Relaxed structures from a DFT study of one Na atom on free-standing graphene with a 21.8° tilt boundary of pentagons and heptagons

They can include metastable forms and reference structures, such as a clean host or a free molecule. Learned potentials proposed many of the starting structures, and made any amorphous part.

A slab (C96Na, net moment 0.6 μB), relaxed in r2SCAN+rVV10:
97
Lattice="13.051 0 0 0 19.346 0 0 0 14" pbc="T T F"
C 3.17 9.673 5.849
C 1.846 6.266 5.948
C 0.452 6.593 5.94
C 6.977 6.592 5.947
C 4.217 7.157 5.927
C 10.742 7.156 5.927
C 2.804 7.3 5.908
C 9.328 7.299 5.914
C 6.503 7.964 5.908
C 13.029 7.964 5.902
C 5.111 8.29 5.904
C 11.636 8.289 5.902
C 2.317 8.569 5.86
C 8.842 8.569 5.868
C 0.965 8.955 5.864
C 7.49 8.955 5.872
C 4.556 9.673 5.876
C 9.695 9.673 5.854
C 11.081 9.673 5.876
C 0.965 10.391 5.858
C 7.49 10.391 5.865
C 2.317 10.777 5.852
C 8.842 10.777 5.856
C 5.111 11.057 5.89
C 11.636 11.057 5.888
C 6.503 11.383 5.89
C 13.029 11.383 5.886
C 2.804 12.047 5.888
C 9.328 12.048 5.889
C 4.217 12.19 5.903
C 10.742 12.191 5.902
C 0.452 12.754 5.912
C 6.977 12.755 5.917
C 1.846 13.081 5.917
C 8.37 13.082 5.921
C 4.676 13.537 5.937
C 11.201 13.538 5.934
C 6.059 13.831 5.947
C 12.585 13.83 5.941
C 12.13 3.089 6.044
C 4.213 3.415 6.046
C 10.733 3.414 6.042
C 1.383 3.872 6.024
C 7.907 3.869 6.031
C -0.001 4.165 6.014
C 6.523 4.162 6.022
C 3.74 4.74 6.004
C 10.263 4.739 6.003
C 2.32 4.942 5.995
C 8.843 4.94 5.999
C 6.059 5.516 5.982
C 12.585 5.517 5.976
C 4.676 5.81 5.971
C 11.2 5.809 5.969
C 8.371 6.265 5.954
C 2.32 14.405 5.957
C 8.843 14.407 5.962
C 3.74 14.607 5.965
C 10.263 14.607 5.966
C -0.001 15.182 5.978
C 6.523 15.185 5.986
C 1.383 15.475 5.988
C 7.907 15.478 5.997
C 4.213 15.932 6.012
C 10.733 15.933 6.012
C 5.606 16.262 6.022
C 12.13 16.257 6.015
C 1.846 16.82 6.031
C 8.364 16.826 6.042
C 3.257 16.966 6.049
C 12.603 17.627 6.046
C 0.95 17.953 6.047
C 1.507 0 6.071
C 2.893 0 6.112
C 8.021 0 6.096
C 9.41 0 6.122
C 5.093 0.72 6.109
C 11.612 0.722 6.098
C 3.744 1.107 6.113
C 10.259 1.105 6.117
C 0.95 1.393 6.062
C 7.471 1.384 6.081
C 6.078 1.712 6.082
C 12.603 1.72 6.063
C 3.257 2.38 6.075
C 9.776 2.38 6.079
C 1.846 2.527 6.058
C 8.364 2.52 6.066
C 5.606 3.085 6.053
C 9.776 16.966 6.058
C 6.078 17.634 6.063
C 7.471 17.962 6.067
C 3.744 18.239 6.1
C 10.259 18.241 6.109
C 5.093 18.626 6.101
C 11.612 18.624 6.091
Na 13.001 19.336 8.151

A slab (C96Na, net moment 0.6 μB), relaxed in r2SCAN+rVV10:
97
Lattice="13.051 0 0 0 19.346 0 0 0 14" pbc="T T F"
C 1.502 0.001 5.936
C 2.886 0.001 5.913
C 8.015 0.001 5.918
C 9.41 0.002 5.859
C 5.088 0.722 5.939
C 11.621 0.722 5.895
C 3.739 1.107 5.938
C 10.264 1.109 5.883
C 8.364 16.826 5.945
C 3.255 16.968 5.939
C 9.777 16.963 5.914
C 6.074 17.635 5.943
C 12.611 17.628 5.927
C 0.949 17.958 5.941
C 7.468 17.963 5.936
C 3.739 18.241 5.905
C 10.264 18.24 5.851
C 5.089 18.626 5.918
C 11.621 18.628 5.875
C 0.949 1.39 5.976
C 7.468 1.385 5.97
C 6.074 1.713 5.985
C 12.611 1.72 5.968
C 3.255 2.38 6.002
C 9.777 2.385 5.974
C 1.843 2.523 6.018
C 8.364 2.522 6.003
C 5.604 3.085 6.041
C 12.133 3.086 6.027
C 10.735 3.415 6.037
C 2.319 14.406 6.038
C 8.843 14.407 6.037
C 3.739 14.607 6.03
C 10.263 14.607 6.027
C 0 15.183 6.008
C 6.522 15.185 6.011
C 1.383 15.477 5.998
C 7.906 15.477 5.997
C 4.21 15.933 5.977
C 10.735 15.932 5.963
C 5.604 16.262 5.972
C 12.133 16.261 5.961
C 1.843 16.824 5.957
C 4.21 3.413 6.054
C 1.383 3.87 6.075
C 7.906 3.869 6.072
C 0 4.164 6.085
C 6.522 4.162 6.087
C 3.739 4.739 6.114
C 10.263 4.74 6.108
C 2.319 4.941 6.123
C 8.843 4.94 6.118
C 6.059 5.515 6.14
C 12.585 5.517 6.139
C 4.216 12.191 6.133
C 10.742 12.191 6.135
C 0.451 12.755 6.111
C 6.977 12.756 6.112
C 1.846 13.082 6.099
C 8.37 13.082 6.1
C 4.675 13.538 6.074
C 11.201 13.537 6.075
C 6.059 13.832 6.063
C 12.585 13.83 6.062
C 4.675 5.809 6.152
C 11.201 5.81 6.151
C 1.846 6.265 6.176
C 8.37 6.265 6.175
C 0.451 6.592 6.18
C 6.977 6.592 6.179
C 4.216 7.156 6.194
C 10.742 7.156 6.194
C 2.803 7.299 6.215
C 9.328 7.299 6.215
C 6.503 7.964 6.208
C 13.028 7.964 6.209
C 5.11 8.29 6.204
C 11.635 8.29 6.205
C 0.964 8.956 6.239
C 7.49 8.956 6.238
C 3.169 9.675 6.244
C 4.555 9.674 6.211
C 9.694 9.675 6.247
C 11.081 9.674 6.214
C 0.964 10.392 6.218
C 7.49 10.393 6.218
C 2.317 10.779 6.219
C 8.842 10.779 6.222
C 5.11 11.058 6.169
C 11.635 11.058 6.171
C 6.503 11.384 6.165
C 13.028 11.383 6.166
C 2.803 12.048 6.152
C 9.327 12.049 6.155
C 2.316 8.57 6.253
C 8.842 8.57 6.254
Na 10.635 19.311 8.149

A slab (C96Na, net moment 0.5 μB), relaxed in r2SCAN+rVV10:
97
Lattice="13.051 0 0 0 19.346 0 0 0 14" pbc="T T F"
C 1.498 0.009 5.909
C 2.893 0.008 5.872
C 9.414 0.003 5.935
C 5.098 0.722 5.913
C 11.617 0.723 5.936
C 3.747 1.111 5.894
C 10.266 1.108 5.935
C 0.947 1.393 5.944
C 3.258 2.384 5.943
C 3.26 16.965 5.936
C 0.942 17.964 5.946
C 3.749 18.243 5.884
C 10.265 18.243 5.945
C 5.099 18.632 5.913
C 11.615 18.628 5.943
C 8.028 0.003 5.952
C 7.476 1.388 5.964
C 6.084 1.717 5.955
C 12.601 1.716 5.956
C 9.782 2.381 5.967
C 1.844 2.525 5.961
C 8.369 2.522 5.982
C 5.609 3.086 5.987
C 12.131 3.087 5.989
C 4.213 3.415 5.989
C 10.737 3.415 5.998
C 1.384 3.872 6.009
C 7.91 3.87 6.019
C -0.001 4.163 6.022
C 6.526 4.163 6.027
C 3.741 4.741 6.04
C 10.266 4.74 6.044
C 2.32 4.941 6.047
C 6.528 15.185 6.045
C 13.049 15.184 6.042
C 1.383 15.474 6.024
C 7.91 15.479 6.041
C 4.217 15.93 5.997
C 10.736 15.934 6.022
C 5.612 16.263 5.997
C 12.13 16.262 6.008
C 1.843 16.822 5.962
C 8.369 16.827 5.999
C 9.781 16.97 5.986
C 6.087 17.634 5.961
C 12.598 17.636 5.967
C 7.476 17.962 5.972
C 8.845 4.941 6.053
C 6.062 5.516 6.071
C 12.587 5.516 6.068
C 4.678 5.809 6.08
C 11.202 5.809 6.08
C 1.848 6.265 6.1
C 8.373 6.265 6.102
C 0.453 6.592 6.108
C 6.979 6.592 6.11
C 4.219 7.157 6.126
C 10.744 7.156 6.125
C 2.805 7.299 6.143
C 9.33 7.299 6.142
C 6.505 7.963 6.148
C 13.031 7.964 6.148
C 11.637 8.289 6.149
C 4.219 12.19 6.141
C 10.744 12.191 6.143
C 0.453 12.755 6.126
C 6.979 12.755 6.128
C 1.848 13.08 6.118
C 8.373 13.083 6.124
C 4.679 13.536 6.098
C 11.202 13.538 6.103
C 6.062 13.831 6.09
C 12.585 13.831 6.09
C 2.322 14.405 6.064
C 8.847 14.407 6.078
C 3.742 14.606 6.055
C 10.265 14.608 6.07
C 5.112 8.289 6.15
C 2.319 8.569 6.191
C 8.844 8.569 6.188
C 0.966 8.955 6.186
C 7.491 8.955 6.184
C 3.171 9.672 6.202
C 4.558 9.672 6.176
C 9.696 9.673 6.199
C 11.083 9.673 6.174
C 0.967 10.391 6.191
C 7.492 10.391 6.19
C 2.318 10.777 6.199
C 8.844 10.777 6.197
C 5.113 11.057 6.159
C 11.638 11.057 6.159
C 6.505 11.383 6.159
C 13.03 11.383 6.159
C 2.805 12.047 6.157
C 9.33 12.048 6.16
Na 2.423 18.215 8.128
